Relaxed crystal structures

Cs2SrI2Cl2 (I4/mmm), relaxed in r2SCAN+rVV10:
{"group": "I4/mmm", "cell": {"a": 5.622, "c": 19.114}, "sites": [["Cs", "4e", 0, 0, 0.3681], ["Sr", "2a", 0, 0, 0], ["I", "4e", 0, 0, 0.1696], ["Cl", "4c", 0, 0.5, 0]]}

Cs2CdI2Cl2 (I4/mmm), relaxed in r2SCAN+rVV10:
{"group": "I4/mmm", "cell": {"a": 5.416, "c": 18.106}, "sites": [["Cs", "4e", 0, 0, 0.3726], ["Cd", "2a", 0, 0, 0], ["I", "4e", 0, 0, 0.1605], ["Cl", "4c", 0, 0.5, 0]]}

K4OI2 (I4/mmm), relaxed in r2SCAN+rVV10:
{"group": "I4/mmm", "cell": {"a": 5.214, "c": 17.32}, "sites": [["I", "4e", 0, 0, 0.3528], ["O", "2a", 0, 0, 0], ["K", "4e", 0, 0, 0.1478], ["K", "4c", 0, 0.5, 0]]}

K2UO4 (I4/mmm), relaxed in r2SCAN+rVV10:
{"group": "I4/mmm", "cell": {"a": 4.323, "c": 13.114}, "sites": [["K", "4e", 0, 0, 0.349], ["U", "2a", 0, 0, 0], ["O", "4e", 0, 0, 0.1471], ["O", "4c", 0, 0.5, 0]]}

Cs2UO4 (I4/mmm), relaxed in r2SCAN+rVV10:
{"group": "I4/mmm", "cell": {"a": 4.382, "c": 14.761}, "sites": [["Cs", "4e", 0, 0, 0.3429], ["U", "2a", 0, 0, 0], ["O", "4e", 0, 0, 0.1304], ["O", "4c", 0, 0.5, 0]]}

Cs2SrH2F2 (I4/mmm), relaxed in r2SCAN+rVV10:
{"group": "I4/mmm", "cell": {"a": 4.744, "c": 15.38}, "sites": [["Cs", "4e", 0, 0, 0.3567], ["Sr", "2a", 0, 0, 0], ["H", "4e", 0, 0, 0.1598], ["F", "4c", 0, 0.5, 0]]}

Cs2SrH2F2 (I4/mmm), relaxed in r2SCAN:
{"group": "I4/mmm", "cell": {"a": 4.773, "c": 15.562}, "sites": [["Cs", "4e", 0, 0, 0.3563], ["Sr", "2a", 0, 0, 0], ["H", "4e", 0, 0, 0.1587], ["F", "4c", 0, 0.5, 0]]}

K2CaH2F2 (I4/mmm), relaxed in r2SCAN+rVV10:
{"group": "I4/mmm", "cell": {"a": 4.391, "c": 13.756}, "sites": [["K", "4e", 0, 0, 0.3566], ["Ca", "2a", 0, 0, 0], ["H", "4e", 0, 0, 0.1648], ["F", "4c", 0, 0.5, 0]]}

K2YbH2F2 (I4/mmm), relaxed in r2SCAN+rVV10:
{"group": "I4/mmm", "cell": {"a": 4.469, "c": 13.669}, "sites": [["K", "4e", 0, 0, 0.3552], ["Yb", "2a", 0, 0, 0], ["H", "4e", 0, 0, 0.1629], ["F", "4c", 0, 0.5, 0]]}

Rb2SrH2F2 (I4/mmm), relaxed in r2SCAN+rVV10:
{"group": "I4/mmm", "cell": {"a": 4.693, "c": 14.624}, "sites": [["Rb", "4e", 0, 0, 0.3573], ["Sr", "2a", 0, 0, 0], ["H", "4e", 0, 0, 0.1669], ["F", "4c", 0, 0.5, 0]]}

Cs2SrH2F2 (I4/mmm), relaxed in r2SCAN+rVV10:
{"group": "I4/mmm", "cell": {"a": 4.689, "c": 15.06}, "sites": [["Cs", "4e", 0, 0, 0.3478], ["Sr", "2a", 0, 0, 0], ["F", "4e", 0, 0, 0.1583], ["H", "4c", 0, 0.5, 0]]}

Cs2SrH2F2 (Pbam), relaxed in r2SCAN+rVV10:
{"group": "Pbam", "cell": {"a": 7.041, "b": 12.503, "c": 3.895}, "sites": [["Cs", "4h", 0.0434, 0.3322, 0.5], ["Sr", "2a", 0, 0, 0], ["F", "4h", 0.2041, 0.0339, 0.5], ["H", "4g", 0.37, 0.3193, 0]]}
